Relaxed structures: I4/mmm Ba4Sb2O(101) on P42/mnm TiO2(101)

2 cells of Ba4Sb2O(101) on 4 of TiO2(101), with [010] along [10-1]; the film is strained by +3.9% and −3.3% in the plane and +0.4% along its normal. The learned potential PET-MAD placed the film on the substrate, for up to three pairs of terminations. DFT then relaxed up to 6 Å on each side of the interface, with the rest of the substrate held and the rest of the film rigid, and the same atoms of each slab alone.

The interface (40 Ba, 138 O, 20 Sb and 64 Ti atoms), relaxed in r2SCAN+rVV10:
262
Lattice="0 5.4581 0 -18.3499 0 0 0 0 57.6" pbc="T T F"
O -17.389 1.795 6.706
O -12.801 1.795 6.706
O -8.214 1.795 6.706
O -3.626 1.795 6.706
O -17.02 4.523 6.707
O -12.432 4.523 6.707
O -7.845 4.523 6.707
O -3.257 4.523 6.707
Ti -18.122 0.342 7.511
Ti -13.534 0.342 7.511
Ti -8.947 0.342 7.511
Ti -4.359 0.342 7.511
Ti -16.284 3.07 7.511
Ti -11.697 3.07 7.511
Ti -7.109 3.07 7.511
Ti -2.522 3.07 7.511
O -15.153 1.435 8.151
O -10.566 1.435 8.151
O -5.978 1.435 8.151
O -1.391 1.435 8.151
O -14.667 4.165 8.152
O -10.079 4.165 8.152
O -5.492 4.165 8.152
O -0.904 4.165 8.152
O -17.427 0.213 9.184
O -12.839 0.213 9.184
O -8.252 0.213 9.184
O -3.664 0.213 9.184
O -16.98 2.943 9.184
O -12.393 2.943 9.184
O -7.805 2.943 9.184
O -3.218 2.943 9.184
Ti -15.949 1.361 9.864
Ti -11.362 1.361 9.864
Ti -6.774 1.361 9.864
Ti -2.187 1.361 9.864
Ti -13.87 4.089 9.862
Ti -9.282 4.089 9.862
Ti -4.694 4.089 9.862
Ti -0.107 4.089 9.862
O -14.676 2.569 10.653
O -10.088 2.569 10.653
O -5.501 2.569 10.653
O -0.913 2.569 10.653
O -15.143 5.298 10.653
O -10.556 5.298 10.653
O -5.969 5.298 10.653
O -1.381 5.298 10.653
O -16.945 1.347 11.621
O -12.358 1.347 11.621
O -7.771 1.347 11.621
O -3.183 1.347 11.621
O -17.459 4.076 11.623
O -12.872 4.076 11.623
O -8.284 4.076 11.623
O -3.697 4.076 11.623
Ti -13.762 2.554 12.39
Ti -9.175 2.554 12.39
Ti -4.588 2.554 12.39
Ti 0 2.554 12.39
Ti -16.056 5.283 12.39
Ti -11.469 5.283 12.39
Ti -6.881 5.283 12.39
Ti -2.294 5.283 12.39
O -14.66 0.998 13.146
O -10.073 0.998 13.146
O -5.485 0.998 13.146
O -0.898 0.998 13.146
O -15.158 3.727 13.146
O -10.571 3.727 13.146
O -5.983 3.727 13.146
O -1.396 3.727 13.146
O -17.452 2.507 14.119
O -12.864 2.507 14.119
O -8.277 2.507 14.119
O -3.689 2.507 14.119
O -16.954 5.237 14.119
O -12.367 5.237 14.119
O -7.779 5.237 14.119
O -3.192 5.237 14.119
Ti -13.762 0.952 14.875
Ti -9.175 0.952 14.875
Ti -4.588 0.952 14.875
Ti 0 0.952 14.875
Ti -16.056 3.681 14.875
Ti -11.469 3.681 14.875
Ti -6.881 3.681 14.875
Ti -2.294 3.681 14.875
O -15.158 2.125 15.632
O -10.571 2.125 15.632
O -5.983 2.125 15.632
O -1.396 2.125 15.632
O -14.66 4.854 15.632
O -10.073 4.854 15.632
O -5.485 4.854 15.632
O -0.898 4.854 15.632
O -17.452 0.905 16.605
O -12.864 0.905 16.605
O -8.277 0.905 16.605
O -3.689 0.905 16.605
O -16.954 3.634 16.605
O -12.367 3.634 16.605
O -7.779 3.634 16.605
O -3.192 3.634 16.605
Ti -16.056 2.078 17.361
Ti -11.469 2.078 17.361
Ti -6.881 2.078 17.361
Ti -2.294 2.078 17.361
Ti -13.762 4.807 17.361
Ti -9.175 4.807 17.361
Ti -4.588 4.807 17.361
Ti 0 4.807 17.361
O -15.158 0.522 18.117
O -10.571 0.522 18.117
O -5.983 0.522 18.117
O -1.396 0.522 18.117
O -14.66 3.251 18.117
O -10.073 3.251 18.117
O -5.485 3.251 18.117
O -0.898 3.251 18.117
O -16.954 2.032 19.09
O -12.367 2.032 19.09
O -7.779 2.032 19.09
O -3.192 2.032 19.09
O -17.452 4.761 19.09
O -12.864 4.761 19.09
O -8.277 4.761 19.09
O -3.689 4.761 19.09
Ti -16.056 0.476 19.846
Ti -11.469 0.476 19.846
Ti -6.881 0.476 19.846
Ti -2.294 0.476 19.846
Ti -13.762 3.205 19.846
Ti -9.175 3.205 19.846
Ti -4.588 3.205 19.846
Ti 0 3.205 19.846
O -14.646 1.647 20.58
O -10.075 1.668 20.625
O -5.472 1.671 20.624
O -0.888 1.656 20.645
O -15.159 4.404 20.621
O -10.581 4.389 20.605
O -6.009 4.386 20.636
O -1.397 4.401 20.633
O -12.425 0.383 21.547
O -12.812 3.106 21.54
O -16.969 0.466 21.571
O -7.782 0.452 21.591
O -3.187 0.472 21.593
O -17.459 3.171 21.57
O -8.285 3.201 21.593
O -3.676 3.204 21.601
Ti -13.688 1.557 22.284
Ti -9.008 1.633 22.346
Ti -11.564 4.306 22.29
Ti -16.234 4.352 22.325
Ti -0.003 1.553 22.382
Ti -4.577 1.769 22.397
Ti -6.903 4.304 22.428
Ti -2.321 4.491 22.387
O -15.053 2.867 22.853
O -10.189 0.115 22.986
O -14.787 0.146 23.124
O -5.492 0.059 23.051
O -0.885 0.098 23.123
O -10.539 2.829 23.077
O -6.02 2.803 23.083
O -1.311 2.823 23.1
O -12.918 1.618 24.048
O -12.43 4.321 24.032
O -17.314 1.543 24.14
O -8.346 1.508 24.117
O -3.633 1.6 24.08
O -16.958 4.172 24.084
O -3.161 4.311 24.115
O -7.918 4.335 24.161
Ti -15.628 2.463 24.503
Ti -9.543 5.345 24.632
Ti -11.38 2.643 24.661
Ti -2.098 2.638 24.708
Ti -4.713 5.367 24.687
Ti -13.998 5.307 24.754
Ti -18.233 5.359 25.027
Ti -6.927 2.658 25.087
O -5.833 1.229 25.47
O -14.811 3.864 25.485
O -5.605 4.024 25.509
O -10.563 1.273 25.582
O -10.34 3.993 25.624
O -14.994 1.167 25.652
O -1.25 1.31 25.661
O -1.032 3.963 25.656
O -7.734 2.691 26.705
O -17.448 5.44 26.656
Ba -17.348 2.678 26.881
Ba -7.281 5.366 27.02
Ba -10.338 2.642 27.933
Ba -1.502 5.396 27.976
Sb -13.618 2.708 28.935
Ba -15.749 5.433 29.033
Sb -4.556 5.4 29.021
Ba -6.661 2.662 29.36
Sb -0.064 2.671 30.056
Sb -9.162 5.396 30.064
Ba -12.496 5.413 31.138
Ba -3.316 2.68 31.222
Ba -15.379 2.676 31.892
O -6.2 2.68 31.89
O -15.375 5.409 31.89
Ba -6.204 5.405 31.892
Ba -9.091 2.708 32.729
Ba -18.266 5.437 32.729
Sb -12.35 2.677 33.76
Sb -3.175 5.406 33.76
Ba -5.503 2.673 34.424
Ba -14.678 5.402 34.424
Sb -17.002 2.675 35.086
Sb -7.827 5.404 35.086
Ba -1.914 2.643 36.12
Ba -11.089 5.372 36.12
Ba -13.973 2.676 36.957
O -4.794 2.68 36.955
O -13.969 5.409 36.955
Ba -4.798 5.405 36.957
Ba -7.685 2.708 37.794
Ba -16.86 5.437 37.794
Sb -10.944 2.677 38.825
Sb -1.769 5.406 38.825
Ba -4.097 2.673 39.489
Ba -13.272 5.402 39.489
Sb -15.597 2.675 40.151
Sb -6.422 5.404 40.151
Ba -0.508 2.643 41.185
Ba -9.683 5.372 41.185
Ba -12.567 2.676 42.022
O -3.388 2.68 42.019
O -12.563 5.409 42.019
Ba -3.392 5.405 42.022
Ba -6.279 2.708 42.859
Ba -15.454 5.437 42.859
Sb -9.538 2.677 43.89
Sb -0.363 5.406 43.89
Ba -2.691 2.673 44.554
Ba -11.866 5.402 44.554
Sb -14.191 2.675 45.216
Sb -5.016 5.404 45.216
Ba -17.518 2.677 46.326
Ba -8.344 5.407 46.326
Ba -11.119 2.676 47.062
Ba -1.944 5.405 47.062
O -1.838 2.675 47.191
O -11.013 5.404 47.191
Ba -4.976 2.672 47.753
Ba -14.151 5.402 47.753
Sb -8.201 2.675 49.083
Sb -17.377 5.404 49.083
Ba -1.616 2.67 49.76
Ba -10.791 5.399 49.76
Sb -12.957 2.675 49.894
Sb -3.783 5.404 49.894
Ba -16.008 2.672 50.795
Ba -6.833 5.401 50.795

The strained slab of I4/mmm Ba4Sb2O(101) alone (40 Ba, 10 O and 20 Sb atoms), relaxed in r2SCAN+rVV10:
70
Lattice="0 5.4581 0 -18.3499 0 0 0 0 38.4" pbc="T T F"
Ba -7.555 0.049 7.24
Ba -16.727 2.548 7.239
O -17.373 0.202 7.487
O -8.199 2.4 7.487
Ba -10.451 2.626 8.496
Ba -1.276 5.438 8.497
Sb -13.826 2.612 9.177
Sb -4.652 5.443 9.177
Ba -6.771 2.719 9.647
Ba -15.947 5.333 9.648
Sb -0.114 2.705 10.396
Sb -9.288 5.359 10.396
Ba -3.437 2.678 11.484
Ba -12.612 5.39 11.484
Ba -15.452 2.662 12.27
O -6.272 2.666 12.267
O -15.447 5.395 12.267
Ba -6.277 5.391 12.27
Ba -9.164 2.694 13.106
Ba -18.339 5.423 13.106
Sb -12.423 2.663 14.137
Sb -3.248 5.392 14.137
Ba -5.576 2.659 14.802
Ba -14.751 5.388 14.802
Sb -17.075 2.661 15.464
Sb -7.9 5.39 15.464
Ba -1.987 2.629 16.498
Ba -11.162 5.358 16.498
Ba -14.046 2.662 17.335
O -4.867 2.666 17.332
O -14.042 5.395 17.332
Ba -4.871 5.391 17.335
Ba -7.758 2.694 18.171
Ba -16.933 5.423 18.171
Sb -11.017 2.663 19.202
Sb -1.842 5.392 19.202
Ba -4.17 2.659 19.867
Ba -13.345 5.388 19.867
Sb -15.669 2.661 20.529
Sb -6.495 5.39 20.529
Ba -0.581 2.629 21.563
Ba -9.756 5.358 21.563
Ba -12.64 2.662 22.4
O -3.461 2.666 22.397
O -12.636 5.395 22.397
Ba -3.465 5.391 22.4
Ba -6.352 2.694 23.236
Ba -15.527 5.423 23.236
Sb -9.611 2.663 24.267
Sb -0.436 5.392 24.267
Ba -2.764 2.659 24.932
Ba -11.939 5.388 24.932
Sb -14.264 2.661 25.594
Sb -5.089 5.39 25.594
Ba -17.591 2.663 26.703
Ba -8.416 5.393 26.703
Ba -11.192 2.662 27.44
Ba -2.017 5.391 27.44
O -1.911 2.661 27.568
O -11.086 5.39 27.568
Ba -5.049 2.659 28.13
Ba -14.224 5.388 28.13
Sb -8.274 2.661 29.46
Sb -17.449 5.39 29.46
Ba -1.689 2.656 30.138
Ba -10.864 5.386 30.138
Sb -13.03 2.661 30.272
Sb -3.855 5.39 30.272
Ba -16.08 2.658 31.173
Ba -6.905 5.387 31.173

The interface (40 Ba, 138 O, 20 Sb and 64 Ti atoms), relaxed in r2SCAN+rVV10:
262
Lattice="0 5.4581 0 -18.3499 0 0 0 0 57.6" pbc="T T F"
O -17.389 1.795 6.557
O -12.801 1.795 6.557
O -8.214 1.795 6.557
O -3.626 1.795 6.557
O -17.02 4.523 6.558
O -12.432 4.523 6.558
O -7.845 4.523 6.558
O -3.257 4.523 6.558
Ti -18.122 0.342 7.362
Ti -13.534 0.342 7.362
Ti -8.947 0.342 7.362
Ti -4.359 0.342 7.362
Ti -16.284 3.07 7.362
Ti -11.697 3.07 7.362
Ti -7.109 3.07 7.362
Ti -2.522 3.07 7.362
O -15.153 1.435 8.001
O -10.566 1.435 8.001
O -5.978 1.435 8.001
O -1.391 1.435 8.001
O -14.667 4.165 8.003
O -10.079 4.165 8.003
O -5.492 4.165 8.003
O -0.904 4.165 8.003
O -17.427 0.213 9.034
O -12.839 0.213 9.034
O -8.252 0.213 9.034
O -3.664 0.213 9.034
O -16.98 2.943 9.034
O -12.393 2.943 9.034
O -7.805 2.943 9.034
O -3.218 2.943 9.034
Ti -15.949 1.361 9.714
Ti -11.362 1.361 9.714
Ti -6.774 1.361 9.714
Ti -2.187 1.361 9.714
Ti -13.87 4.089 9.712
Ti -9.282 4.089 9.712
Ti -4.694 4.089 9.712
Ti -0.107 4.089 9.712
O -14.676 2.569 10.503
O -10.088 2.569 10.503
O -5.501 2.569 10.503
O -0.913 2.569 10.503
O -15.143 5.298 10.503
O -10.556 5.298 10.503
O -5.969 5.298 10.503
O -1.381 5.298 10.503
O -16.945 1.347 11.472
O -12.358 1.347 11.472
O -7.771 1.347 11.472
O -3.183 1.347 11.472
O -17.459 4.076 11.473
O -12.872 4.076 11.473
O -8.284 4.076 11.473
O -3.697 4.076 11.473
Ti -13.762 2.554 12.24
Ti -9.175 2.554 12.24
Ti -4.588 2.554 12.24
Ti 0 2.554 12.24
Ti -16.056 5.283 12.24
Ti -11.469 5.283 12.24
Ti -6.881 5.283 12.24
Ti -2.294 5.283 12.24
O -14.66 0.998 12.996
O -10.073 0.998 12.996
O -5.485 0.998 12.996
O -0.898 0.998 12.996
O -15.158 3.727 12.996
O -10.571 3.727 12.996
O -5.983 3.727 12.996
O -1.396 3.727 12.996
O -17.452 2.507 13.969
O -12.864 2.507 13.969
O -8.277 2.507 13.969
O -3.689 2.507 13.969
O -16.954 5.237 13.969
O -12.367 5.237 13.969
O -7.779 5.237 13.969
O -3.192 5.237 13.969
Ti -13.762 0.952 14.726
Ti -9.175 0.952 14.726
Ti -4.588 0.952 14.726
Ti 0 0.952 14.726
Ti -16.056 3.681 14.726
Ti -11.469 3.681 14.726
Ti -6.881 3.681 14.726
Ti -2.294 3.681 14.726
O -15.158 2.125 15.482
O -10.571 2.125 15.482
O -5.983 2.125 15.482
O -1.396 2.125 15.482
O -14.66 4.854 15.482
O -10.073 4.854 15.482
O -5.485 4.854 15.482
O -0.898 4.854 15.482
O -17.452 0.905 16.455
O -12.864 0.905 16.455
O -8.277 0.905 16.455
O -3.689 0.905 16.455
O -16.954 3.634 16.455
O -12.367 3.634 16.455
O -7.779 3.634 16.455
O -3.192 3.634 16.455
Ti -16.056 2.078 17.211
Ti -11.469 2.078 17.211
Ti -6.881 2.078 17.211
Ti -2.294 2.078 17.211
Ti -13.762 4.807 17.211
Ti -9.175 4.807 17.211
Ti -4.588 4.807 17.211
Ti 0 4.807 17.211
O -15.158 0.522 17.968
O -10.571 0.522 17.968
O -5.983 0.522 17.968
O -1.396 0.522 17.968
O -14.66 3.251 17.968
O -10.073 3.251 17.968
O -5.485 3.251 17.968
O -0.898 3.251 17.968
O -16.954 2.032 18.941
O -12.367 2.032 18.941
O -7.779 2.032 18.941
O -3.192 2.032 18.941
O -17.452 4.761 18.941
O -12.864 4.761 18.941
O -8.277 4.761 18.941
O -3.689 4.761 18.941
Ti -16.056 0.476 19.697
Ti -11.469 0.476 19.697
Ti -6.881 0.476 19.697
Ti -2.294 0.476 19.697
Ti -13.762 3.205 19.697
Ti -9.175 3.205 19.697
Ti -4.588 3.205 19.697
Ti 0 3.205 19.697
O -0.888 1.669 20.449
O -15.164 4.394 20.438
O -14.654 1.675 20.478
O -10.063 1.659 20.476
O -5.485 1.663 20.471
O -10.566 4.386 20.458
O -6.004 4.381 20.468
O -1.391 4.414 20.494
O -16.978 0.434 21.437
O -12.361 0.432 21.421
O -7.782 0.433 21.439
O -3.206 0.475 21.434
O -17.428 3.147 21.437
O -12.822 3.168 21.405
O -8.272 3.173 21.427
O -3.702 3.202 21.441
Ti -9.045 1.613 22.16
Ti -13.674 1.674 22.159
Ti -4.57 1.748 22.213
Ti -16.237 4.325 22.245
Ti -11.509 4.348 22.173
Ti -6.886 4.272 22.235
Ti -2.293 4.514 22.221
Ti -18.249 1.553 22.312
O -14.703 0.095 22.799
O -1.338 2.827 22.839
O -5.514 0.042 22.898
O -10.104 0.067 22.892
O -10.51 2.797 22.94
O -6.015 2.769 22.946
O -0.924 0.117 23.02
O -15.091 2.831 22.966
O -12.81 1.531 23.875
O -3.668 1.569 23.932
O -12.391 4.28 23.872
O -3.195 4.273 23.931
O -8.287 1.534 23.953
O -17.389 1.647 23.996
O -16.968 4.345 23.955
O -7.848 4.291 23.955
Ti -2.126 2.613 24.419
Ti -13.904 5.348 24.366
Ti -9.333 5.327 24.516
Ti -4.759 5.32 24.529
Ti -11.258 2.612 24.593
Ti -15.803 2.655 24.649
Ti -6.914 2.582 24.847
Ti -0.131 5.376 24.989
O -10.511 1.209 25.444
O -5.825 1.226 25.382
O -14.887 1.264 25.373
O -5.533 3.921 25.357
O -1.108 3.926 25.439
O -14.655 4.021 25.418
O -10.276 4.021 25.434
O -1.389 1.281 25.481
Ba -4.712 2.563 27.368
Sb -7.992 2.681 27.594
Sb -17.387 5.39 27.627
Ba -14.212 5.402 27.601
Ba -1.034 2.646 27.811
Ba -10.36 5.382 27.855
Sb -12.677 2.669 29.099
Sb -3.484 5.304 29.078
Ba -6.895 5.358 29.977
Ba -16.092 2.644 30.132
Ba -9.62 2.645 30.64
O -0.315 2.635 30.689
O -9.567 5.38 30.659
Ba -0.529 5.367 30.712
Ba -3.301 2.626 31.594
Ba -12.399 5.38 31.629
Sb -6.6 2.639 32.6
Sb -15.775 5.367 32.6
Ba -18.103 2.643 33.264
Ba -8.928 5.372 33.264
Sb -11.252 2.64 33.926
Sb -2.077 5.37 33.926
Ba -14.514 2.672 34.961
Ba -5.339 5.402 34.961
O -17.394 2.635 35.794
Ba -8.223 2.639 35.797
Ba -17.398 5.368 35.797
O -8.219 5.364 35.794
Ba -1.935 2.607 36.634
Ba -11.11 5.336 36.634
Sb -5.194 2.639 37.665
Sb -14.369 5.367 37.665
Ba -16.697 2.643 38.329
Ba -7.522 5.372 38.329
Sb -9.847 2.64 38.991
Sb -0.671 5.37 38.991
Ba -13.108 2.672 40.026
Ba -3.933 5.402 40.026
O -15.988 2.635 40.859
Ba -6.817 2.639 40.862
Ba -15.992 5.368 40.862
O -6.813 5.364 40.859
Ba -0.529 2.607 41.699
Ba -9.704 5.336 41.699
Sb -3.788 2.639 42.73
Sb -12.963 5.367 42.73
Ba -15.291 2.643 43.394
Ba -6.116 5.372 43.394
Sb -8.441 2.64 44.056
Sb -17.616 5.37 44.056
Ba -11.702 2.672 45.091
Ba -2.527 5.402 45.091
O -14.582 2.635 45.925
Ba -5.411 2.639 45.927
Ba -14.586 5.368 45.927
O -5.407 5.364 45.925
Ba -17.453 2.648 46.724
Ba -8.278 5.377 46.724
Sb -2.411 2.644 47.829
Sb -11.586 5.373 47.829
Ba -14.125 2.642 48.554
Ba -4.95 5.371 48.554
Sb -7.054 2.639 49.026
Sb -16.229 5.368 49.026
Ba -10.463 2.644 49.771
Ba -1.288 5.373 49.771
O -12.725 2.659 50.707
O -3.55 5.388 50.707
Ba -4.173 2.64 50.932
Ba -13.348 5.369 50.932

The strained slab of I4/mmm Ba4Sb2O(101) alone (40 Ba, 10 O and 20 Sb atoms), relaxed in r2SCAN+rVV10:
70
Lattice="0 5.4581 0 -18.3499 0 0 0 0 38.4" pbc="T T F"
Ba -4.764 2.626 7.242
Ba -13.939 5.355 7.242
Sb -7.819 2.628 8.128
Sb -16.994 5.357 8.129
Ba -0.824 2.629 8.289
Ba -9.998 5.358 8.288
Sb -12.579 2.627 8.943
Sb -3.404 5.356 8.944
Ba -15.826 2.628 10.279
Ba -6.652 5.357 10.279
O -0.581 2.629 10.865
O -9.753 5.358 10.864
Ba -9.661 2.63 10.966
Ba -0.486 5.359 10.967
Ba -3.245 2.634 11.714
Ba -12.42 5.363 11.714
Sb -6.593 2.626 12.825
Sb -15.768 5.355 12.825
Ba -18.096 2.63 13.489
Ba -8.921 5.359 13.489
Sb -11.246 2.628 14.151
Sb -2.071 5.357 14.151
Ba -14.507 2.66 15.185
Ba -5.332 5.389 15.185
O -17.387 2.623 16.019
Ba -8.216 2.627 16.022
Ba -17.391 5.356 16.022
O -8.212 5.352 16.019
Ba -1.929 2.595 16.859
Ba -11.104 5.324 16.859
Sb -5.188 2.626 17.89
Sb -14.363 5.355 17.89
Ba -16.691 2.63 18.554
Ba -7.516 5.359 18.554
Sb -9.84 2.628 19.216
Sb -0.665 5.357 19.216
Ba -13.101 2.66 20.25
Ba -3.927 5.389 20.25
O -15.981 2.623 21.084
Ba -6.811 2.627 21.087
Ba -15.986 5.356 21.087
O -6.806 5.352 21.084
Ba -0.523 2.595 21.924
Ba -9.698 5.324 21.924
Sb -3.782 2.626 22.955
Sb -12.957 5.355 22.955
Ba -15.285 2.63 23.619
Ba -6.11 5.359 23.619
Sb -8.434 2.628 24.281
Sb -17.609 5.357 24.281
Ba -11.696 2.66 25.315
Ba -2.521 5.389 25.315
O -14.575 2.623 26.149
O -5.401 5.352 26.149
Ba -5.405 2.627 26.152
Ba -14.58 5.356 26.152
Ba -17.447 2.635 26.949
Ba -8.272 5.364 26.949
Sb -2.404 2.631 28.054
Sb -11.579 5.361 28.054
Ba -14.118 2.629 28.779
Ba -4.943 5.358 28.779
Sb -7.048 2.626 29.25
Sb -16.223 5.355 29.25
Ba -10.457 2.631 29.995
Ba -1.282 5.36 29.995
O -12.718 2.647 30.932
O -3.543 5.376 30.932
Ba -4.167 2.627 31.157
Ba -13.342 5.356 31.157
